Relaxed point defects in In4SbAs3 (P-43m)

Each is one defect in a periodic cell, named by the atoms that it adds and removes. Nearby atoms may have rearranged, and its site needn't be the most stable one. Unless it was free, the lattice is the bulk crystal's, which may come from another functional.

One interstitial C atom (As18CIn24Sb6), loosely relaxed in r2SCAN+rVV10:
49
Lattice="-6.1948 -6.1948 6.1948 -6.1948 6.1948 6.1948 -6.1948 0 -12.3895" pbc="T T T"
As -9.292 0.056 -9.232
In -7.63 1.798 -8.015
In -10.82 -1.587 -7.759
As -9.146 3.474 -6.533
As -9.225 -3.155 -6.28
Sb -12.316 0.148 -6.179
Sb -6.397 0.112 -6.144
In -10.562 1.868 -4.791
In -7.945 -1.577 -4.558
In -13.833 -1.546 -4.507
As -12.132 -3.316 -3.509
As -12.269 3.28 -3.287
As -6.295 -3.073 -3.104
As -9.433 0.081 -3.106
As -3.121 0.053 -3.08
As -6.109 2.967 -2.83
In -10.943 -1.733 -1.786
In -13.863 1.804 -1.845
In -4.645 -1.577 -1.653
In -7.947 1.544 -1.477
In -10.965 4.654 -1.457
In -7.802 -4.341 -1.345
Sb -12.726 -0.184 -0.248
Sb -6.235 -0.029 0.016
As -9.42 -2.895 0.108
As -9.564 2.986 0.07
C -14.608 -1.072 0.45
In -16.088 0.658 0.946
In -1.649 -1.472 1.547
In -4.56 1.57 1.548
In -10.825 -4.59 1.58
In -11.114 1.379 1.615
In -7.981 4.541 1.575
In -7.857 -1.487 1.713
In -13.937 -1.468 2.504
As -6.312 3.015 2.931
As -6.192 -3.037 3.066
As -9.418 0.041 3.184
As -15.596 0.235 3.522
In -4.799 4.627 4.318
In -7.783 -4.491 4.575
In -7.835 1.645 4.61
In -10.775 -1.58 4.776
Sb -6.198 -6.167 6.104
As -9.337 3.165 6.172
As -9.205 -3.039 6.279
Sb -12.499 0.009 6.271
In -10.794 1.618 7.762
As -9.269 0.07 9.244

One interstitial C atom (As18CIn24Sb6, charge -2), loosely relaxed in r2SCAN+rVV10:
49
Lattice="-6.1948 -6.1948 6.1948 -6.1948 6.1948 6.1948 -6.1948 0 -12.3895" pbc="T T T"
In -7.704 1.542 -7.916
In -10.771 4.607 -7.697
As -9.261 -2.845 -6.334
Sb -6.004 0.022 -6.314
As -9.217 2.951 -6.315
Sb -12.135 -6.078 -5.949
In -7.663 -1.493 -4.675
In -10.768 1.612 -4.611
In -13.838 4.552 -4.59
In -10.683 -4.05 -4.474
As -9.271 -0.004 -3.112
As -2.921 0.054 -3.09
As -6.139 -2.937 -3.046
As -12.504 -2.828 -3.043
As -12.456 2.914 -3.025
As -6.037 2.918 -3.042
In -7.99 -4.461 -1.834
In -4.486 -1.474 -1.614
In -14.161 1.537 -1.566
In -7.772 1.539 -1.568
In -10.704 4.343 -1.575
In -10.852 -1.432 -1.478
As -9.258 -2.972 -0.006
Sb -6.138 0.008 0.058
As -9.224 2.992 0.122
Sb -12.534 0.051 0.154
In -10.619 -4.608 1.556
In -13.873 -1.921 1.635
In -4.543 1.697 1.565
In -7.699 4.61 1.582
In -7.808 -1.54 1.655
In -10.854 1.641 1.696
As -15.961 -0.716 2.503
C -15.363 1.049 2.756
As -3.017 0.039 2.935
As -6.195 -3.045 3.103
As -9.322 0.032 3.14
As -6.146 3.133 3.126
In -4.566 -1.443 4.447
In -10.806 -1.583 4.613
In -7.796 1.635 4.579
In -7.621 -4.637 4.722
Sb -12.531 0.097 6.016
As -9.238 -3.041 6.161
Sb -6.187 0.035 6.158
As -9.239 3.163 6.174
In -10.9 1.688 7.666
In -7.889 -1.442 7.784
As -9.485 0.056 9.241

One interstitial C atom (As18CIn24Sb6, charge -1, atomic moments summing to 0.5 μB), loosely relaxed in r2SCAN+rVV10:
49
Lattice="-6.1948 -6.1948 6.1948 -6.1948 6.1948 6.1948 -6.1948 0 -12.3895" pbc="T T T"
In -7.71 1.546 -7.915
As -9.212 -2.848 -6.341
Sb -6.015 0.029 -6.31
As -9.208 2.976 -6.305
Sb -12.158 -6.061 -5.988
In -7.669 -1.462 -4.661
In -10.759 1.622 -4.625
In -13.844 4.584 -4.595
In -10.684 -4.047 -4.546
As -6.141 -2.953 -3.077
As -12.479 -2.858 -3.056
As -9.274 0.012 -3.113
As -2.964 0.042 -3.091
As -12.436 2.945 -3.042
As -6.067 2.962 -3.049
In -7.935 -4.434 -1.779
In -4.497 -1.508 -1.595
In -14.122 1.54 -1.597
In -7.76 1.541 -1.579
In -16.954 -1.568 -1.513
In -10.837 -1.445 -1.511
In -10.725 4.318 -1.515
As -9.28 -2.98 0.002
Sb -6.134 0.01 0.049
Sb -12.507 0.045 0.124
As -9.205 2.982 0.124
In -10.652 -4.6 1.571
In -13.885 -1.868 1.625
In -7.79 -1.55 1.631
In -4.548 1.7 1.571
In -7.709 4.626 1.59
In -10.832 1.618 1.687
As -16.031 -0.741 2.529
As -3.034 0.036 2.956
C -15.534 1.034 2.954
As -6.193 -3.066 3.089
As -9.3 0.021 3.13
As -6.141 3.151 3.124
In -4.581 -1.469 4.455
In -10.791 -1.578 4.612
In -7.776 1.633 4.568
In -7.652 -4.637 4.687
Sb -12.509 0.089 6.031
As -9.24 -3.05 6.157
Sb -6.174 0.033 6.155
As -9.224 3.147 6.177
In -10.87 1.673 7.674
In -7.862 -1.465 7.768
As -9.441 0.046 9.234

One interstitial C atom (As18CIn24Sb6, charge +1, atomic moments summing to 0.5 μB), loosely relaxed in r2SCAN+rVV10:
49
Lattice="-6.1948 -6.1948 6.1948 -6.1948 6.1948 6.1948 -6.1948 0 -12.3895" pbc="T T T"
In -7.707 1.598 -8.032
As -9.114 3.317 -6.548
As -9.254 -3.061 -6.272
Sb -6.31 0.111 -6.157
Sb -12.283 0.176 -6.243
In -10.705 -4.658 -4.758
In -10.615 1.857 -4.733
In -7.855 -1.56 -4.59
In -13.847 -1.495 -4.647
As -12.268 -3.108 -3.267
As -9.325 0.114 -3.154
As -12.343 3.186 -3.182
As -6.298 -3.091 -3.099
As -3.163 0.056 -3.146
As -6.079 3.006 -2.732
In -14.031 1.704 -1.794
In -10.769 -1.583 -1.731
In -4.635 -1.571 -1.679
In -10.928 4.617 -1.468
In -7.85 -4.408 -1.413
In -7.903 1.532 -1.44
Sb -12.707 -0.213 -0.265
Sb -6.207 -0.054 0.033
As -9.382 -2.917 0.096
As -9.542 2.961 0.075
C -14.117 -1.637 0.406
In -1.624 -1.583 1.516
In -4.589 1.624 1.532
In -10.874 -4.494 1.603
In -11.111 1.367 1.631
In -7.969 4.539 1.574
In -7.819 -1.532 1.716
In -13.938 -1.496 2.527
As -3.108 0.001 3.014
As -6.254 3.093 2.979
As -6.205 -3.069 3.119
As -9.375 0.036 3.146
As -15.64 0.208 3.381
In -7.801 -4.601 4.566
In -4.598 -1.55 4.575
In -7.823 1.662 4.56
In -10.693 -1.536 4.796
As -9.347 3.137 6.126
Sb -6.176 6.15 6.098
Sb -12.514 -0.011 6.229
As -9.17 -3.075 6.254
In -10.876 1.666 7.71
As -9.291 0.081 9.11
In -10.841 -1.511 10.52

One interstitial C atom (As18CIn24Sb6, charge +3, atomic moments summing to 0.6 μB), loosely relaxed in r2SCAN+rVV10:
49
Lattice="-6.1948 -6.1948 6.1948 -6.1948 6.1948 6.1948 -6.1948 0 -12.3895" pbc="T T T"
In -7.68 1.582 -8.082
As -9.106 3.362 -6.488
Sb -12.282 0.184 -6.267
As -9.268 -3.067 -6.243
Sb -6.342 0.141 -6.139
In -10.712 -4.678 -4.743
In -13.854 -1.486 -4.693
In -10.677 1.812 -4.651
In -7.859 -1.567 -4.582
As -12.296 -3.088 -3.288
As -6.311 -3.093 -3.091
As -3.155 0.049 -3.141
As -9.319 0.105 -3.122
As -12.374 3.184 -3.14
As -6.083 2.992 -2.765
In -10.716 -1.669 -1.758
In -14.108 1.719 -1.804
In -4.628 -1.569 -1.682
In -7.851 -4.453 -1.43
In -7.893 1.549 -1.433
In -10.962 4.608 -1.429
Sb -12.664 -0.2 -0.241
Sb -6.196 -0.051 0.021
As -9.362 -2.945 0.096
As -9.508 2.996 0.072
C -14.071 -1.607 0.325
In -1.644 -1.589 1.537
In -4.581 1.631 1.515
In -10.848 -4.511 1.605
In -7.946 4.566 1.577
In -7.803 -1.528 1.704
In -11.009 1.459 1.683
In -13.936 -1.498 2.521
As -3.129 0.01 3.023
As -6.253 3.074 2.968
As -6.206 -3.063 3.13
As -9.36 0.019 3.151
As -15.678 0.16 3.38
In -7.795 -4.609 4.567
In -4.598 -1.556 4.581
In -7.83 1.676 4.562
In -10.707 -1.548 4.778
As -9.35 3.14 6.133
Sb -6.18 6.127 6.117
As -9.173 -3.083 6.234
Sb -12.492 -0.011 6.227
In -10.9 1.697 7.71
As -9.283 0.072 9.09
In -10.898 -1.459 10.447

One interstitial O atom (As18In24OSb6), loosely relaxed in r2SCAN+rVV10:
49
Lattice="-6.1948 -6.1948 6.1948 -6.1948 6.1948 6.1948 -6.1948 0 -12.3895" pbc="T T T"
In -7.78 -1.533 -10.732
As -9.285 0.041 -9.226
In -10.796 -1.587 -7.78
In -7.926 1.661 -7.61
As -9.239 -3.025 -6.176
Sb -12.403 -0.003 -6.166
Sb -6.17 0.041 -6.209
As -9.402 3.161 -6.072
In -10.541 -4.861 -4.845
In -7.736 -1.546 -4.57
In -10.845 1.594 -4.532
O -12.346 -4.114 -4.115
As -9.261 0.031 -3.086
As -3.059 0.036 -3.06
As -12.407 3.121 -3.061
As -12.7 -2.871 -2.878
In -7.743 -4.554 -1.564
In -10.703 -1.612 -1.608
In -4.555 -1.6 -1.607
In -13.981 1.641 -1.562
In -7.78 1.632 -1.57
In -10.784 4.609 -1.605
As -9.255 -3.086 0.038
Sb -12.377 -0.031 -0.032
Sb -6.18 -0.017 -0.022
As -9.298 3.119 0.014
In -10.756 -4.603 1.616
In -13.943 -1.604 1.632
In -7.807 -1.529 1.629
In -10.797 1.589 1.583
In -4.567 1.561 1.576
In -7.796 4.621 1.618
As -6.207 3.033 3.033
As -12.357 -3.109 3.11
As -6.224 -3.039 3.113
As -9.312 0.036 3.132
As -12.36 3.107 3.092
As -15.4 -0.011 3.153
In -4.634 4.519 4.519
In -10.781 -1.604 4.615
In -7.789 1.621 4.63
In -7.758 -4.541 4.656
Sb -6.202 6.093 6.101
As -9.28 -3.063 6.24
Sb -12.37 0.007 6.217
As -9.27 3.135 6.235
In -10.836 1.681 7.8
In -7.941 -1.42 7.85
As -9.403 0.126 9.364

One interstitial O atom (As18In24OSb6, charge +2), loosely relaxed in r2SCAN+rVV10:
49
Lattice="-6.1948 -6.1948 6.1948 -6.1948 6.1948 6.1948 -6.1948 0 -12.3895" pbc="T T T"
In -7.856 -1.666 -10.702
In -7.847 1.597 -7.779
As -9.574 2.947 -6.276
As -9.39 -3.082 -6.107
Sb -6.274 0.061 -6.122
In -7.864 -1.573 -4.569
In -10.96 -4.525 -4.546
In -10.981 1.533 -4.505
As -3.099 0.063 -3.151
As -6.186 -3.062 -3.141
As -12.535 -3.024 -3.065
As -9.354 0.038 -3.066
As -12.535 2.954 -2.911
In -10.694 -1.786 -1.651
In -4.551 -1.571 -1.661
In -7.843 1.738 -1.712
In -10.983 4.585 -1.532
In -14.213 1.446 -1.405
Sb -6.15 0.131 -0.174
As -9.091 -3.16 -0.085
As -9.339 3.142 -0.056
O -13.72 -0.107 0.063
Sb -0.064 -0.042 0.06
Sb -11.877 -0.626 0.643
In -14.79 -1.451 1.443
In -10.714 -4.518 1.487
In -7.711 -1.514 1.491
In -4.609 1.627 1.576
In -7.831 4.642 1.551
In -10.646 1.681 1.736
As -12.325 -2.649 2.631
As -6.264 3.106 3.028
As -6.198 -3.061 3.054
As -3.143 0.019 3.099
As -9.108 0.054 3.112
As -15.705 0.117 3.25
In -10.675 -1.547 4.49
In -13.823 1.51 4.538
In -4.739 4.601 4.541
In -7.763 -4.596 4.576
In -4.615 -1.589 4.588
In -7.723 1.668 4.661
As -9.315 -3.12 6.13
Sb -12.302 -0.083 6.162
Sb -6.251 -0.056 6.212
As -9.322 3.114 6.188
In -7.926 -1.578 7.761
In -10.818 1.618 7.775
As -9.383 -0.019 9.3

One interstitial O atom (As18In24OSb6, charge +4), loosely relaxed in r2SCAN+rVV10:
49
Lattice="-6.1948 -6.1948 6.1948 -6.1948 6.1948 6.1948 -6.1948 0 -12.3895" pbc="T T T"
In -7.856 -1.633 -10.686
In -10.779 -1.62 -7.789
In -7.872 1.593 -7.806
As -9.522 3.005 -6.297
Sb -6.257 0.101 -6.161
As -9.334 -3.125 -6.127
In -7.792 -1.6 -4.661
In -10.956 -4.507 -4.579
In -10.997 1.628 -4.58
As -9.372 0.004 -3.211
As -6.185 -3.054 -3.13
As -12.54 -3.013 -3.066
As -3.131 0.07 -3.107
As -15.536 -0.015 -3.022
As -12.527 2.96 -2.914
In -10.584 -1.841 -1.819
In -4.542 -1.563 -1.593
In -10.983 4.628 -1.592
In -8.097 1.445 -1.452
In -14.079 1.39 -1.352
As -9.122 -3.154 -0.06
Sb -6.147 0.088 -0.083
As -9.334 3.244 -0.051
Sb -0.088 -0.02 0.07
O -13.438 -0.109 0.177
Sb -11.618 -0.69 0.732
In -14.696 -1.402 1.392
In -10.742 -4.532 1.535
In -7.678 -1.578 1.554
In -4.613 1.66 1.61
In -7.806 4.698 1.608
In -10.521 1.865 1.806
As -12.299 -2.533 2.569
As -6.251 3.149 3.042
As -6.204 -3.099 3.126
As -3.166 0.019 3.103
As -9.122 0.051 3.121
As -15.695 0.123 3.183
In -13.875 1.518 4.473
In -7.825 -4.574 4.628
In -10.741 -1.491 4.554
In -4.739 4.633 4.567
In -7.716 1.752 4.675
As -9.356 -3.063 6.168
Sb -6.267 -0.064 6.163
Sb -12.36 0.032 6.212
As -9.321 3.112 6.23
In -7.924 -1.536 7.787
In -10.776 1.626 7.86

One interstitial O atom (As18In24OSb6, charge +1, atomic moments summing to 0.6 μB), loosely relaxed in r2SCAN+rVV10:
49
Lattice="-6.1948 -6.1948 6.1948 -6.1948 6.1948 6.1948 -6.1948 0 -12.3895" pbc="T T T"
In -7.774 -1.541 -10.739
In -8.032 1.606 -7.625
As -9.22 -3.029 -6.2
Sb -6.164 0.085 -6.247
Sb -12.39 -0.035 -6.134
As -9.411 3.186 -6.093
In -10.484 -4.868 -4.841
In -7.722 -1.538 -4.595
In -10.836 1.598 -4.53
O -12.258 -4.115 -3.957
As -6.162 -3.07 -3.107
As -9.237 0.046 -3.109
As -3.067 0.028 -3.076
As -12.393 3.132 -3.069
As -6.158 3.072 -3.08
As -12.667 -2.829 -2.837
In -7.733 -4.551 -1.574
In -10.649 -1.552 -1.568
In -4.554 -1.593 -1.604
In -13.953 1.629 -1.578
In -7.782 1.638 -1.566
In -10.777 4.616 -1.607
As -9.243 -3.09 0.034
Sb -12.367 -0.016 -0.015
Sb -6.196 -0.026 -0.025
As -9.306 3.122 0.011
In -10.753 -4.589 1.612
In -13.919 -1.621 1.629
In -7.801 -1.54 1.632
In -10.788 1.602 1.598
In -4.623 1.57 1.574
In -7.805 4.605 1.619
As -6.219 -3.054 3.106
As -9.305 0.029 3.131
As -3.134 0.02 3.121
As -6.226 3.033 3.068
As -15.372 -0.031 3.152
In -4.67 4.553 4.53
In -7.775 -4.547 4.623
In -10.796 -1.587 4.599
In -4.611 -1.609 4.609
In -7.806 1.599 4.652
Sb -6.21 6.144 6.128
As -9.32 -3.097 6.212
Sb -12.376 -0.001 6.222
As -9.268 3.138 6.237
In -8.03 -1.445 7.791
In -10.83 1.673 7.787
As -9.394 0.107 9.369

One interstitial O atom (As18In24OSb6, charge +3, atomic moments summing to 0.6 μB), loosely relaxed in r2SCAN+rVV10:
49
Lattice="-6.1948 -6.1948 6.1948 -6.1948 6.1948 6.1948 -6.1948 0 -12.3895" pbc="T T T"
Sb -6.259 -0.025 -12.31
In -7.855 -1.645 -10.69
In -10.785 -1.596 -7.796
In -7.849 1.599 -7.772
As -9.548 2.993 -6.28
As -9.363 -3.096 -6.111
Sb -6.252 0.083 -6.128
In -7.831 -1.579 -4.611
In -10.957 -4.5 -4.545
In -10.987 1.602 -4.537
As -6.191 -3.067 -3.143
As -9.358 0.037 -3.136
As -3.104 0.078 -3.123
As -12.537 -3.004 -3.044
As -12.542 2.962 -2.906
In -10.618 -1.805 -1.726
In -4.542 -1.58 -1.653
In -7.943 1.594 -1.575
In -10.984 4.605 -1.561
In -14.154 1.418 -1.371
As -9.089 -3.145 -0.054
Sb -6.115 0.112 -0.132
As -9.33 3.2 -0.053
O -13.564 -0.094 0.127
Sb -11.738 -0.671 0.704
In -14.736 -1.42 1.441
In -10.723 -4.509 1.519
In -7.678 -1.518 1.526
In -4.597 1.656 1.602
In -7.821 4.68 1.577
In -10.567 1.763 1.771
As -12.318 -2.593 2.612
As -6.264 3.13 3.035
As -6.194 -3.068 3.09
As -3.144 0.032 3.109
As -9.099 0.054 3.134
As -15.704 0.135 3.233
In -10.702 -1.527 4.516
In -13.84 1.513 4.529
In -7.777 -4.581 4.612
In -4.743 4.622 4.552
In -7.71 1.712 4.684
As -9.321 -3.086 6.155
Sb -6.242 -0.054 6.198
Sb -12.312 -0.035 6.191
As -9.321 3.122 6.209
In -7.916 -1.546 7.78
In -10.794 1.631 7.817
As -9.364 -0.01 9.334

One interstitial O atom (As36In48OSb12, charge -2), relaxed in r2SCAN+rVV10:
97
Lattice="6.1948 12.3895 6.1948 6.1948 6.1948 -12.3895 -6.1948 12.3895 -6.1948" pbc="T T T"
Sb 0.123 18.692 -18.459
As 3.099 12.388 -15.483
In 1.8 22.975 -14.196
In 1.587 16.926 -13.985
Sb 6.071 18.688 -12.51
As 3.108 15.468 -12.373
Sb 0.011 18.581 -12.4
Sb 6.177 24.756 -12.405
As 3.082 21.667 -12.25
In 4.552 10.79 -10.794
In 1.608 13.987 -10.784
In -1.591 16.993 -10.791
In 4.614 17.034 -10.823
In 7.748 20.129 -10.834
In 1.581 20.164 -10.728
In 4.589 23.184 -10.75
As 0.011 9.293 -9.297
As 6.057 9.274 -9.284
As 3.092 12.396 -9.28
As 0.023 15.493 -9.303
As 6.175 15.511 -9.302
As 3.084 18.552 -9.264
As 9.292 18.589 -9.29
As 6.209 21.67 -9.292
As 3.08 24.79 -9.277
As 6.169 27.852 -9.302
In -1.58 13.972 -7.851
In 4.54 7.777 -7.776
In 1.599 10.799 -7.785
In 4.66 13.948 -7.776
In 7.803 16.977 -7.801
In 4.594 20.174 -7.807
In 1.589 23.167 -7.801
In 7.795 23.168 -7.798
In 4.58 26.375 -7.786
In 1.564 17.007 -7.734
Sb 6.315 12.263 -6.313
As -3.087 15.469 -6.333
As 3.091 3.097 -6.183
As 3.086 9.297 -6.172
Sb -0.011 12.386 -6.183
As 3.128 15.461 -6.226
As 9.301 15.509 -6.163
Sb 6.196 18.574 -6.196
As 3.079 21.647 -6.204
As 9.29 21.665 -6.213
Sb 6.196 24.768 -6.192
Sb -0.12 18.459 -6.072
In 7.76 13.946 -4.651
In 1.605 7.792 -4.586
In -1.595 10.732 -4.607
In 4.653 10.811 -4.629
In 1.66 13.97 -4.612
In 4.587 16.971 -4.606
In 10.828 17.037 -4.623
In 1.543 20.142 -4.628
In 7.798 20.177 -4.602
In 4.581 23.152 -4.617
In -4.388 14.193 -4.391
In -1.802 16.78 -4.394
As 3.109 6.202 -3.102
As 0.016 9.273 -3.085
As 6.163 9.266 -3.064
As -3.097 12.244 -3.096
As 3.124 12.358 -3.108
O -3.094 15.49 -3.098
As 0.14 15.473 -3.109
As 6.183 15.452 -3.115
As 3.112 18.595 -3.113
As 9.271 18.557 -3.091
As 0.03 21.705 -3.087
As 3.102 24.752 -3.116
In -1.803 14.192 -1.803
In 1.597 4.596 -1.641
In -1.584 7.782 -1.584
In 1.564 10.841 -1.579
In 4.581 13.98 -1.599
In 1.641 16.99 -1.603
In 7.771 16.956 -1.613
In -1.593 20.24 -1.592
In 4.603 20.181 -1.614
In 1.571 23.232 -1.56
In 4.612 7.754 -1.533
Sb 0.017 6.171 0.018
As 3.084 9.317 -0.018
Sb 6.192 12.38 0.005
As 3.095 15.474 0.018
Sb 6.196 18.573 0.002
As 3.087 21.657 -0.024
In 1.59 7.849 1.592
In 4.586 10.782 1.609
In 7.787 13.983 1.605
In 4.591 16.973 1.602
In 1.583 20.166 1.585
As 3.098 6.33 3.098
As 6.176 15.472 3.099
In 4.637 13.932 4.638

One interstitial N atom (As18In24NSb6, charge -3), relaxed in r2SCAN+rVV10:
49
Lattice="-6.1948 -6.1948 6.1948 -6.1948 6.1948 6.1948 -6.1948 0 -12.3895" pbc="T T T"
In -7.81 1.508 -7.773
As -9.241 -3.142 -6.402
As -9.299 3.096 -6.273
Sb -12.33 -0.066 -6.182
Sb -12.231 -6.071 -6.081
Sb -6.306 -0.143 -6.081
In -4.61 1.501 -4.573
In -10.776 1.679 -4.622
In -13.908 4.652 -4.617
In -10.522 -4.374 -4.374
In -7.986 -1.842 -4.383
As -12.567 -3.149 -3.117
N -9.269 -3.09 -3.125
As -3.031 -0.017 -3.057
As -9.275 0.176 -3.122
As -12.394 3.094 -3.106
In -8.011 -4.364 -1.865
In -10.552 -1.85 -1.86
In -13.933 1.497 -1.663
In -4.483 -1.648 -1.59
In -7.775 1.676 -1.62
In -10.806 4.567 -1.552
Sb -12.237 -0.149 -0.157
Sb -6.218 -0.061 -0.054
As -9.25 3.092 0.034
As -9.299 -3.143 0.163
In -13.931 -1.633 1.509
In -10.74 1.506 1.537
In -4.622 1.583 1.534
In -7.735 4.641 1.564
In -7.794 -1.639 1.651
As -3.121 -0.003 3.031
As -12.346 -3.101 3.067
As -6.176 -3.136 3.074
As -15.461 -0.209 3.079
As -9.236 -0.003 3.128
As -12.165 3.058 3.075
As -6.178 3.099 3.08
In -4.559 -1.645 4.504
In -7.726 -4.635 4.631
In -10.833 -1.547 4.582
In -7.733 1.579 4.625
Sb -12.513 0.12 6.042
As -9.334 -3.113 6.11
As -9.212 3.085 6.24
In -7.861 -1.656 7.749
In -10.821 1.558 7.716
As -9.318 -0.019 9.209
In -10.814 -1.549 10.784

One interstitial N atom (As18In24NSb6, charge -1), loosely relaxed in r2SCAN+rVV10:
49
Lattice="-6.1948 -6.1948 6.1948 -6.1948 6.1948 6.1948 -6.1948 0 -12.3895" pbc="T T T"
In -7.729 1.604 -7.896
As -9.27 -2.972 -6.25
Sb -6.057 0.04 -6.329
As -9.33 2.986 -6.336
Sb -12.198 -6.122 -6.031
In -7.728 -1.455 -4.711
In -10.786 1.544 -4.645
In -10.593 -4.393 -4.439
As -6.05 -2.851 -3.195
As -12.492 2.941 -3.165
As -6.122 2.947 -3.179
As -12.412 -2.966 -3.129
As -9.287 -0.002 -3.106
As -2.89 0.042 -3.069
In -7.829 -4.07 -1.721
In -10.879 4.378 -1.697
In -10.886 -1.473 -1.55
In -4.481 -1.461 -1.612
In -14.098 1.574 -1.598
In -7.789 1.604 -1.604
Sb -6.175 0.025 0.009
As -9.347 3.006 0.027
As -9.334 -2.911 0.075
Sb -12.537 0.021 0.091
In -14.039 -1.845 1.527
In -7.788 4.618 1.459
In -10.629 -4.668 1.583
In -4.567 1.638 1.583
In -7.78 -1.51 1.674
In -10.825 1.56 1.65
As -3.042 0.017 3.014
As -6.214 3.143 3.028
As -6.154 -3.076 3.069
N -15.291 1.148 3.066
As -9.319 0.02 3.163
As -14.993 -0.604 3.577
In -10.893 -1.612 4.548
In -4.564 -1.538 4.51
In -7.811 1.678 4.566
In -4.64 4.607 4.576
In -7.646 -4.536 4.7
Sb -12.569 0.138 5.95
Sb -6.215 0.012 6.109
As -9.315 -3.045 6.164
As -9.302 3.135 6.181
In -10.883 1.556 7.669
In -7.746 4.587 7.745
In -7.846 -1.516 7.756
As -9.392 0.024 9.249

One interstitial N atom (As18In24NSb6, charge +3), loosely relaxed in r2SCAN+rVV10:
49
Lattice="-6.1948 -6.1948 6.1948 -6.1948 6.1948 6.1948 -6.1948 0 -12.3895" pbc="T T T"
Sb -6.187 0.002 -12.338
As -9.233 0.007 -9.308
In -7.618 1.633 -7.962
In -10.639 -1.65 -7.769
In -10.812 4.511 -7.716
Sb -6.154 -0.001 -6.262
As -9.252 2.977 -6.272
As -9.29 -3.193 -6.119
Sb -12.329 -0.207 -6.06
In -7.721 -1.656 -4.652
In -10.77 1.594 -4.56
In -4.613 1.514 -4.549
In -10.917 -4.557 -4.447
N -12.425 -3.395 -3.157
As -12.537 -1.64 -3.208
As -6.298 3.045 -3.213
As -9.23 -0.061 -3.137
As -3.077 -0.082 -3.101
As -12.357 3.107 -3.098
As -15.394 -0.153 -3.033
In -4.536 -1.681 -1.582
In -13.905 1.613 -1.58
In -7.737 1.556 -1.594
In -10.728 4.554 -1.575
In -10.281 -1.391 -1.149
Sb -12.401 -0.069 0.035
Sb -6.192 -0.11 -0.015
As -9.266 3.015 -0.02
As -9.13 -3.285 0.134
In -14.127 -1.63 1.563
In -10.726 1.553 1.616
In -7.809 4.488 1.614
In -7.689 -1.689 1.681
In -4.686 1.496 1.658
As -9.256 -0.094 3.111
As -15.503 0.022 3.131
As -12.331 3.058 3.078
As -6.074 -3.149 3.166
As -6.208 3.02 3.171
In -10.929 -1.657 4.432
In -7.725 -4.686 4.525
In -13.87 1.526 4.58
In -7.788 1.49 4.658
As -9.554 -3.372 5.942
Sb -12.351 -0.115 6.235
As -9.252 3.015 6.227
In -8.532 -1.403 7.144
In -10.766 1.545 7.799
In -7.793 4.555 7.782

One interstitial N atom (As18In24NSb6, atomic moments summing to 0.5 μB), loosely relaxed in r2SCAN+rVV10:
49
Lattice="-6.1948 -6.1948 6.1948 -6.1948 6.1948 6.1948 -6.1948 0 -12.3895" pbc="T T T"
In -7.773 1.619 -7.877
As -9.282 -2.967 -6.267
Sb -6.105 0.085 -6.276
As -9.301 3.039 -6.265
Sb -12.225 -6.123 -6.043
In -7.736 -1.489 -4.697
In -10.78 1.566 -4.626
In -13.942 4.604 -4.615
In -10.697 -4.325 -4.5
N -9.191 -5.048 -3.22
As -6.083 -2.91 -3.175
As -12.442 -2.952 -3.093
As -9.278 -0.003 -3.121
As -2.926 0.013 -3.073
As -6.066 2.944 -3.126
As -12.452 2.987 -3.127
In -7.861 -4.204 -1.767
In -10.846 -1.484 -1.568
In -4.511 -1.49 -1.603
In -14.117 1.587 -1.625
In -7.773 1.571 -1.615
In -10.932 4.371 -1.509
As -9.307 -2.957 0.025
Sb -6.166 0.022 0.021
Sb -12.47 0.078 0.032
As -9.278 3.01 0.036
In -13.8 -1.856 1.473
In -7.746 4.619 1.507
In -10.608 -4.658 1.581
In -7.784 -1.532 1.643
In -4.569 1.648 1.592
In -10.79 1.583 1.653
As -3.063 0.022 3.033
As -6.182 -3.079 3.074
As -9.303 0.011 3.148
As -6.181 3.147 3.071
As -15.255 -0.624 3.281
In -4.594 -1.53 4.515
In -10.835 -1.6 4.586
In -7.799 1.667 4.568
In -7.674 -4.566 4.683
Sb -12.541 0.108 5.976
Sb -6.21 0.03 6.136
As -9.287 -3.062 6.179
As -9.281 3.139 6.182
In -10.88 1.607 7.673
In -7.838 -1.513 7.759
As -9.395 0.032 9.225
In -10.801 -1.561 10.797
